Relaxed crystal structures

Nb4CN3 (P-6m2), relaxed in r2SCAN:
{"group": "P-6m2", "cell": {"a": 5.957, "c": 2.864}, "sites": [["C", "1a", 0, 0, 0], ["N", "3j", 0.5016, 0.4984, 0], ["Nb", "3k", 0.1661, 0.8339, 0.5], ["Nb", "1f", "2/3", "1/3", 0.5]]}

Nb4WCN4 (Amm2), relaxed in r2SCAN:
{"group": "Amm2", "cell": {"a": 2.866, "b": 2.947, "c": 25.515}, "sites": [["W", "2a", 0, 0, 0], ["Nb", "2a", 0, 0, 0.2007], ["Nb", "2a", 0, 0, 0.4013], ["Nb", "2a", 0, 0, 0.5999], ["Nb", "2a", 0, 0, 0.801], ["C", "2b", 0.5, 0, 0.532], ["N", "2b", 0.5, 0, 0.7344], ["N", "2b", 0.5, 0, 0.9346], ["N", "2b", 0.5, 0, 0.1339], ["N", "2b", 0.5, 0, 0.3347]]}

Nb9B2N8 (P-6m2), relaxed in r2SCAN:
{"group": "P-6m2", "cell": {"a": 2.974, "c": 26.339}, "sites": [["Nb", "2g", 0, 0, 0.0638], ["Nb", "2g", 0, 0, 0.173], ["Nb", "2g", 0, 0, 0.2821], ["Nb", "2g", 0, 0, 0.391], ["Nb", "1b", 0, 0, 0.5], ["B", "1c", "1/3", "2/3", 0], ["B", "1e", "2/3", "1/3", 0], ["N", "2h", "1/3", "2/3", 0.1196], ["N", "2h", "1/3", "2/3", 0.2274], ["N", "2h", "1/3", "2/3", 0.3364], ["N", "2h", "1/3", "2/3", 0.4455]]}

Nb7CuB16 (P6/mmm), no spin, relaxed in r2SCAN:
{"group": "P6/mmm", "cell": {"a": 6.162, "c": 6.696}, "sites": [["Cu", "1a", 0, 0, 0], ["Nb", "1b", 0, 0, 0.5], ["Nb", "3f", 0.5, 0, 0], ["Nb", "3g", 0.5, 0, 0.5], ["B", "4h", "1/3", "2/3", 0.2504], ["B", "12o", 0.1655, 0.331, 0.249]]}

Nb2MoCN2 (Amm2), relaxed in r2SCAN:
{"group": "Amm2", "cell": {"a": 2.853, "b": 2.946, "c": 15.274}, "sites": [["Mo", "2a", 0, 0, 0], ["Nb", "2a", 0, 0, 0.3353], ["Nb", "2a", 0, 0, 0.6665], ["C", "2b", 0.5, 0, 0.5539], ["N", "2b", 0.5, 0, 0.2237], ["N", "2b", 0.5, 0, 0.8897]]}

Nb2MoCN2 (P-6m2), relaxed in r2SCAN:
{"group": "P-6m2", "cell": {"a": 8.832, "c": 2.851}, "sites": [["Mo", "3j", 0.1096, 0.8904, 0], ["Nb", "3j", 0.4445, 0.5555, 0], ["Nb", "3j", 0.7789, 0.2211, 0], ["C", "3k", 0.8914, 0.1086, 0.5], ["N", "3k", 0.2217, 0.7783, 0.5], ["N", "3k", 0.5545, 0.4455, 0.5]]}

Nb2MoCN2 (Amm2), relaxed in PBEsol:
{"group": "Amm2", "cell": {"a": 2.834, "b": 2.927, "c": 15.182}, "sites": [["Mo", "2a", 0, 0, 0], ["Nb", "2a", 0, 0, 0.3355], ["Nb", "2a", 0, 0, 0.6668], ["C", "2b", 0.5, 0, 0.5541], ["N", "2b", 0.5, 0, 0.2239], ["N", "2b", 0.5, 0, 0.8902]]}

Nb2MoCN2 (Pmm2), relaxed in r2SCAN:
{"group": "Pmm2", "cell": {"a": 2.854, "b": 2.937, "c": 15.306}, "sites": [["Mo", "1a", 0, 0, 0], ["Mo", "1b", 0, 0.5, 0.1632], ["Nb", "1a", 0, 0, 0.331], ["Nb", "1b", 0, 0.5, 0.4997], ["Nb", "1a", 0, 0, 0.6675], ["Nb", "1b", 0, 0.5, 0.8353], ["C", "1d", 0.5, 0.5, 0.0536], ["C", "1c", 0.5, 0, 0.2179], ["N", "1d", 0.5, 0.5, 0.3882], ["N", "1c", 0.5, 0, 0.5562], ["N", "1d", 0.5, 0.5, 0.7241], ["N", "1c", 0.5, 0, 0.89]]}

Nb2MoCN2 (Amm2), relaxed in r2SCAN:
{"group": "Amm2", "cell": {"a": 2.891, "b": 9.152, "c": 5.178}, "sites": [["Mo", "2a", 0, 0, 0], ["C", "2a", 0, 0, 0.3853], ["N", "4d", 0, 0.1912, 0.8149], ["Nb", "4e", 0.5, 0.3336, 0.0043]]}
